Relaxed surfaces of BP7O10N6 (P1)

Miller indices refer to the conventional cell with roughly a = 6.5 Å, b = 6.5 Å, c = 8.4 Å, alpha = 64.7°, beta = 67.5°, gamma = 90.0°. A slab's termination, or an adsorbate's site, needn't be the most stable one. Unless it was free, the lattice is the bulk crystal's, which may come from another functional.

A (110) slab (3 B, 18 N, 30 O and 21 P atoms), relaxed in r2SCAN with the first 28 atoms held:
72
Lattice="8.4568 0 0 -0.2982 9.1354 0 0 0 24.9813" pbc="T T F"
O 2.547 0.754 10.65
O 2.345 5.249 10.56
O 6.48 7.649 10.635
O 6.735 3.009 10.682
O 5.592 1.283 12.035
O 1.265 3.586 11.995
P 2.375 4.763 12.026
O 5.415 5.944 12.056
P 6.469 7.121 12.125
O 1.243 8.204 12.074
P 2.573 0.261 12.155
P 6.658 2.403 12.181
N 3.727 4.087 12.465
O 3.627 8.784 12.506
N 8.032 1.736 12.562
N 7.822 6.54 12.572
B 5.218 0.224 12.959
P 0.926 2.383 12.972
P 5.086 4.642 12.963
N 1.915 5.89 13.012
P 0.801 6.965 13.001
O 5.904 8.251 12.967
N 2.144 1.4 13.111
N 6.263 3.632 13.081
O 5.125 0.773 14.299
O 0.803 3.173 14.374
O 5.028 5.413 14.39
O 0.759 7.668 14.422
O 8.342 0.669 6.774
O -0.103 5.284 6.841
P 8.334 0.178 8.144
P 8.289 4.835 8.219
O 7.255 3.558 8.32
O 6.925 8.089 8.254
O 2.909 1.42 8.369
O 2.753 5.898 8.356
N 0.933 8.565 8.679
N 5.428 1.894 8.754
P 4.023 2.408 8.755
O 1.153 4.137 8.776
N 5.276 6.247 8.792
P 3.873 6.84 8.774
O 3.518 3.754 9.103
P 2.515 0.02 9.203
B 2.309 4.764 9.216
P 6.708 6.897 9.226
N 3.549 8.285 9.176
N 7.915 1.187 9.335
P 6.936 2.362 9.256
N 7.82 5.838 9.383
O 3.768 8.191 15.701
P 5.012 0.298 15.785
O 4.103 3.679 15.785
P 0.892 2.763 15.93
P 4.982 4.938 15.925
O 8.096 1.721 16.049
O 7.971 6.198 15.968
P 0.793 7.155 15.987
O 6.45 4.38 16.19
N 6.184 8.797 16.162
P 7.877 0.192 16.33
B 7.705 4.892 16.25
N 2.17 2.164 16.416
N 2.073 6.435 16.388
O 0.285 4.033 16.574
N 0.385 8.542 16.69
N 4.665 1.411 16.771
N 4.645 6.074 16.866
P 3.636 2.584 17.012
P 3.434 7.124 16.985
O 3.339 7.874 18.226
O 3.646 3.287 18.283

A (1-11) slab (3 B, 18 N, 30 O and 21 P atoms), relaxed in r2SCAN with the first 28 atoms held:
72
Lattice="8.4496 0 0 -0.3095 9.1412 0 0 0 24.9522" pbc="T T F"
O 5.805 0.491 10.619
O 5.731 5.067 10.561
O 1.42 7.398 10.58
O 1.601 2.69 10.651
N 6.974 3.265 11.843
P 5.803 4.314 11.917
N 2.676 5.629 11.929
O 2.776 0.993 12.046
P 1.542 6.714 12.04
N 6.641 7.851 12.01
P 5.562 8.948 12.043
P 1.638 2.007 12.075
N 0.158 6.103 12.45
N 0.283 1.404 12.517
N 4.448 3.734 12.468
O 4.167 8.514 12.456
P 7.391 2.153 12.844
P 3.111 4.444 12.828
P 7.232 6.686 12.856
O 1.901 7.934 12.919
B 2.863 9.021 12.947
O 6.247 1.022 12.982
O 2.013 3.257 12.973
O 6.187 5.498 12.953
O 3.262 0.402 14.301
O 7.4 2.733 14.32
O 3.026 4.967 14.36
O 7.272 7.167 14.392
O -0.008 0.663 6.747
O 8.13 5.241 6.801
P -0.187 9.069 7.994
P 8.275 4.578 8.083
N 0.984 7.987 8.099
N 5.501 1.362 8.308
N 0.913 3.447 8.259
O 5.325 5.875 8.395
N 2.867 1.728 8.644
P 4.287 2.246 8.644
O 6.927 4.052 8.727
N 2.703 6.122 8.721
P 4.1 6.667 8.717
N 6.911 8.439 8.678
O 4.568 3.694 8.979
O 4.365 8.141 9.032
P 5.978 0.069 9.072
P 1.408 2.281 9.097
P 1.263 6.863 9.091
O 0.512 1.021 9.241
B 5.751 4.601 9.192
O 0.25 5.69 9.263
N 4.207 7.68 15.56
N 4.105 3.104 15.699
P 3.151 8.816 15.669
P 3.167 4.297 15.8
N 0.242 1.177 15.86
P 7.396 2.142 15.852
O 0.071 5.658 15.91
P 7.225 6.54 15.863
N 1.683 8.21 16.129
O 1.666 3.912 16.169
B 0.389 4.351 16.225
P 0.337 8.899 16.209
N 6.093 1.52 16.301
N 5.948 5.906 16.349
O 7.836 3.48 16.558
O 7.655 7.892 16.644
O 3.698 0.807 16.709
O 3.448 5.491 16.732
P 4.584 6.717 16.804
P 4.683 2.121 16.857
O 4.64 2.593 18.232
O 4.566 7.247 18.157

A (02-1) slab (5 B, 30 N, 50 O and 35 P atoms), relaxed in r2SCAN with the first 48 atoms held:
120
Lattice="6.4692 0 0 -0.0231 19.4858 0 0 0 25.1569" pbc="T T F"
P 1.625 0.145 10.549
P 3.17 2.57 10.647
P 1.706 5.104 10.608
B 3.207 7.523 10.565
P 1.754 9.875 10.607
P 3.123 12.327 10.636
P 3.096 17.181 10.64
P 1.634 14.741 10.719
O 2.034 8.395 10.84
N 2.83 1.081 10.903
N 2.066 3.637 10.902
O 2.791 6.134 10.871
N 2.962 10.79 10.922
N 2.889 15.667 10.933
N 1.887 18.12 10.886
N 1.901 13.215 10.998
O 0.333 0.572 11.425
O 0.415 5.482 11.438
O 4.341 7.864 11.404
O 0.452 10.226 11.429
O 4.455 12.808 11.411
O 4.454 17.595 11.426
O 4.482 2.937 11.458
O 0.334 15.156 11.461
P 4.85 7.611 12.841
P 6.371 0.307 12.928
P 6.344 5.161 12.932
P 6.395 10.036 12.939
P 4.932 12.57 12.9
B 6.432 14.989 12.857
P 4.979 17.341 12.899
P 4.883 2.721 13.011
O 5.259 15.861 13.132
N 6.137 3.648 13.225
N 5.135 6.1 13.178
N 6.055 8.547 13.195
N 5.291 11.103 13.194
O 6.016 13.6 13.163
N 6.187 18.256 13.214
N 5.15 1.195 13.29
O 1.234 0.788 13.703
O 1.233 5.575 13.718
O 3.559 8.038 13.717
O 1.238 10.403 13.75
O 3.64 12.948 13.73
O 1.097 15.33 13.696
O 3.677 17.692 13.721
O 3.583 3.136 13.753
O 4.234 12.494 6.703
O 4.344 17.625 6.744
O 4.486 2.558 6.802
O 0.499 5.008 6.773
P 0.08 4.673 8.123
P 4.718 12.281 8.051
P 4.762 17.282 8.081
P 4.955 2.44 8.169
N 5.197 15.723 8.305
N 5.083 10.694 8.366
O 5.198 0.876 8.569
N 5.163 5.611 8.552
N 6.131 8.169 8.628
N 6.003 13.114 8.604
P 6.165 14.638 8.647
N 6.217 3.252 8.723
P 4.967 7.088 8.703
P 6.158 9.705 8.685
O 5.952 18.125 8.703
B 6.19 0.006 8.759
O 1.014 0.376 9.134
O 1.216 5.361 9.148
O 1.148 10.144 9.121
O 3.539 12.57 9.135
O 3.699 2.755 9.177
O 3.624 7.685 9.158
O 1.127 15.001 9.176
O 3.581 17.452 9.155
B 3.137 3.033 15.101
P 1.626 15.022 15.122
P 1.818 0.552 15.15
P 1.685 5.335 15.224
P 3.122 12.598 15.243
P 3.177 17.467 15.234
P 3.173 7.727 15.268
P 1.708 10.141 15.299
O 2.888 1.589 15.417
O 1.967 3.806 15.382
N 1.872 13.521 15.434
N 2.94 6.187 15.49
N 2.955 11.074 15.463
N 2.806 15.986 15.482
N 2.096 18.579 15.487
N 1.918 8.628 15.558
O 4.24 3.497 16.02
O 0.369 5.601 15.997
O 4.494 8.125 15.987
O 4.432 13.019 16.022
O 4.516 17.75 16.009
O 0.606 1.087 16.109
O 0.477 10.735 16.076
O 0.365 15.536 16.061
B 6.115 10.319 17.098
P 6.073 0.575 17.19
P 5.129 3.213 17.198
P 6.034 15.09 17.322
O 6.123 9.039 17.509
N 5.097 1.67 17.624
P 4.854 8.056 17.64
P 4.774 12.709 17.619
N 6.154 18.616 17.621
P 0.161 5.703 17.69
O 5.269 11.234 17.662
N 6.123 13.627 17.716
P 4.775 17.698 17.654
N 6.064 4.118 17.934
N 5.412 6.624 17.918
N 5.247 16.197 17.997
O 1.489 5.793 18.283
O 3.731 8.596 18.384
O 3.618 12.982 18.448
O 3.608 18.192 18.365

A (100) slab (2 B, 12 N, 20 O and 14 P atoms), relaxed in r2SCAN with the first 21 atoms held:
48
Lattice="6.4614 0 0 -2.8234 7.6342 0 0 0 26.824" pbc="T T F"
P 3.271 4.075 11.087
O 1.986 5.052 11.227
O 0.44 6.968 11.229
N 1.071 1.611 11.926
P 1.664 6.373 12.034
N 2.907 7.28 12.005
P -0.159 0.963 12.606
O 5.097 2.027 12.689
O 3.538 3.884 12.677
O -0.49 4.251 13.393
O 1.126 6.004 13.405
P 4.762 3.33 13.516
O 0.158 0.766 14.147
B -0.07 5.483 14.109
O -1.178 6.425 14.079
N 2.686 0.998 14.774
P 1.413 0.084 14.909
N 4.341 3.055 14.98
P 3.056 2.319 15.503
O 1.803 3.291 15.525
O 0.285 5.211 15.49
O 2.024 7.189 6.491
O -0.435 1.454 7.741
P 5.107 0.196 7.755
O -1.291 3.621 8.283
O 3.739 5.765 8.272
B -0.485 2.588 8.582
N -0.186 5.825 8.914
P -1.615 5.081 8.99
N 4.35 0.237 9.112
P 0.216 7.123 9.606
O 1.82 0.552 9.656
O 0.351 2.587 9.674
N 2.815 2.769 10.385
P 1.526 1.902 10.451
N 4.547 4.751 10.548
P 1.411 4.615 16.343
N 2.761 5.486 16.279
N -2.009 7.564 16.39
P 3.099 6.909 16.694
O 3.267 2.044 17.061
O 4.813 0.065 17.386
N 0.912 4.353 17.789
N -0.776 2.376 17.965
P 4.353 1.534 18.131
P -0.554 3.904 18.141
O -1.561 4.861 18.588
O 3.739 1.193 19.391

A (101) slab (2 B, 12 N, 20 O and 14 P atoms), relaxed in r2SCAN with the first 18 atoms held:
48
Lattice="6.4614 0 0 -2.8277 7.6283 0 0 0 24.8323" pbc="T T F"
P 0.444 3.577 10.44
N 3.492 6.404 10.44
N 1.718 4.451 10.619
O 0.71 2.234 11.312
O -0.842 4.096 11.28
P 1.935 1.235 11.424
P 3.862 6.69 11.921
O 3.143 1.92 12.052
N -1.314 7.563 12.151
O 2.609 7.296 12.682
P -1.163 4.323 12.811
O 4.074 5.322 12.752
O 4.759 3.034 13.406
B 3.563 2.16 13.458
N 0.08 4.926 13.489
O 3.919 0.925 14.133
O 2.456 2.786 14.162
P 2.29 7.584 14.241
O -1.689 7.196 5.559
O -0.744 2.227 6.774
P -1.139 7.016 6.88
N 2.756 0.221 7.587
O -1.549 5.738 7.659
B 3.871 4.887 8.016
P 5.339 2.544 8.146
O 4.044 3.585 8.186
O 2.628 5.459 8.317
P 3.503 0.463 8.965
N 0.003 3.307 9.008
N 4.762 1.316 9.051
O 0.945 6.675 9.689
P 2.212 5.704 9.813
O 2.302 1.008 9.92
N -0.087 0.689 14.884
P 0.659 5.329 14.874
N 1.915 6.244 14.945
P 2.251 3.001 15.678
O 1.012 4.006 15.728
O -0.54 5.925 15.737
P 0.654 0.729 16.218
N 3.491 3.69 16.348
N 1.794 1.713 16.5
O -2.152 7.095 17.122
P 4.761 3.452 17.19
O 5.43 2.141 17.311
P -0.749 6.138 17.345
N -1.141 4.712 17.908
O 0.279 6.915 18.004
